Relaxed structures: P63/mmc BaAgP(10-10) on P42/mnm TiO2(100)

1 cell of BaAgP(10-10) on 3 of TiO2(100), with [1-210] along [010]; the film is strained by +2.3% and +0.1% in the plane and −0.6% along its normal. The learned potential PET-MAD placed the film on the substrate, for up to three pairs of terminations. DFT then relaxed up to 6 Å on each side of the interface, with the rest of the substrate held and the rest of the film rigid, and the same atoms of each slab alone.

The interface (12 Ag, 12 Ba, 48 O, 12 P and 24 Ti atoms), relaxed in r2SCAN+rVV10:
108
Lattice="0 4.5875 0 -8.8722 0 0 0 0 56" pbc="T T F"
O -5.917 1.715 6.791
O -2.959 1.715 6.791
O -0.002 1.715 6.791
Ti -7.397 2.211 7.766
Ti -4.44 2.211 7.766
Ti -1.482 2.211 7.766
O -8.87 3.413 8.547
O -5.912 3.413 8.547
O -2.955 3.413 8.547
O -7.392 1.005 9.134
O -4.435 1.005 9.134
O -1.478 1.005 9.134
Ti -5.925 4.555 10.007
Ti -2.967 4.555 10.007
Ti -0.01 4.555 10.007
O -7.394 3.74 10.902
O -4.437 3.74 10.902
O -1.479 3.74 10.902
O -5.914 1.45 11.416
O -2.957 1.45 11.416
O 0.001 1.45 11.416
Ti -7.394 2.294 12.321
Ti -4.436 2.294 12.321
Ti -1.479 2.294 12.321
O -5.915 3.192 13.219
O -2.957 3.192 13.219
O 0 3.192 13.219
O -7.394 0.898 13.717
O -4.436 0.898 13.717
O -1.479 0.898 13.717
Ti -5.915 0 14.615
Ti -2.957 0 14.615
Ti 0 0 14.615
O -7.394 3.689 15.512
O -4.436 3.689 15.512
O -1.479 3.689 15.512
O -5.915 1.396 16.01
O -2.957 1.396 16.01
O 0 1.396 16.01
Ti -7.394 2.294 16.908
Ti -4.436 2.294 16.908
Ti -1.479 2.294 16.908
O -5.915 3.192 17.806
O -2.957 3.192 17.806
O 0 3.192 17.806
O -7.394 0.898 18.304
O -4.436 0.898 18.304
O -1.479 0.898 18.304
Ti -5.915 0 19.202
Ti -2.957 0 19.202
Ti 0 0 19.202
O -7.39 3.712 20.12
O -4.44 3.705 20.119
O -1.476 3.705 20.097
O -8.846 1.41 20.633
O -2.982 1.394 20.645
O -5.911 1.413 20.672
Ti -1.479 2.249 21.408
Ti -7.362 2.307 21.542
Ti -4.469 2.325 21.529
O -2.914 3.295 22.348
O -0.025 3.297 22.39
O -5.923 3.318 22.451
O -1.457 1.099 22.944
O -7.409 1.099 23.051
O -4.43 1.101 23.057
Ti -2.932 4.549 23.644
Ti -0.021 4.552 23.674
Ti -5.855 4.557 23.905
O -4.304 3.798 24.643
O -7.496 3.921 24.777
O -1.497 4.13 24.851
Ag -6.395 2.25 25.539
P -5.353 0.785 26.94
Ba -3.197 3.246 27.051
Ba -8.132 4.033 27.571
P -1.218 1.544 28.995
Ag -5.795 1.738 29.117
Ag -1.405 3.845 30.175
P -5.851 3.907 30.283
Ba -8.035 1.57 31.515
Ba -3.598 1.568 31.516
Ag -5.817 3.863 32.801
P -1.381 3.862 32.808
P -5.818 1.568 34.084
Ag -1.381 1.57 34.092
Ba -8.035 3.863 35.376
Ba -3.598 3.862 35.377
Ag -5.817 1.569 36.662
P -1.381 1.569 36.669
P -5.818 3.861 37.945
Ag -1.381 3.864 37.953
Ba -8.035 1.57 39.238
Ba -3.598 1.568 39.238
Ag -5.817 3.863 40.523
P -1.381 3.862 40.53
P -5.818 1.568 41.806
Ag -1.381 1.57 41.814
Ba -8.035 3.863 43.099
Ba -3.598 3.862 43.099
Ag -5.812 1.573 44.364
P -1.381 1.571 44.42
P -5.816 3.865 45.704
Ag -1.384 3.864 45.686
Ba -8.005 1.571 46.914
Ba -3.625 1.565 46.916
P -1.376 3.872 48.253
Ag -1.378 1.578 49.176

The strained slab of P63/mmc BaAgP(10-10) alone (12 Ag, 12 Ba and 12 P atoms), relaxed in r2SCAN+rVV10:
36
Lattice="0 4.5875 0 -8.8722 0 0 0 0 38.4" pbc="T T F"
Ag -5.809 3.816 7.372
P -5.808 1.522 8.255
Ba -8.068 3.809 9.594
Ba -3.55 3.81 9.592
Ag -5.809 1.517 10.813
P -1.373 1.515 10.824
P -5.81 3.811 12.087
Ag -1.373 3.808 12.141
Ba -8.029 1.516 13.407
Ba -3.592 1.515 13.408
Ag -5.81 3.81 14.692
P -1.374 3.809 14.7
P -5.812 1.514 15.976
Ag -1.374 1.517 15.983
Ba -8.029 3.81 17.268
Ba -3.592 3.808 17.269
Ag -5.81 1.516 18.553
P -1.374 1.515 18.561
P -5.812 3.808 19.837
Ag -1.374 3.81 19.844
Ba -8.029 1.516 21.129
Ba -3.592 1.515 21.13
Ag -5.81 3.81 22.415
P -1.374 3.809 22.422
P -5.812 1.514 23.698
Ag -1.374 1.517 23.705
Ba -8.029 3.81 24.99
Ba -3.592 3.808 24.991
Ag -5.806 1.519 26.256
P -1.375 1.518 26.312
P -5.809 3.812 27.596
Ag -1.378 3.811 27.577
Ba -7.999 1.518 28.806
Ba -3.619 1.512 28.808
P -1.369 3.818 30.145
Ag -1.371 1.525 31.068
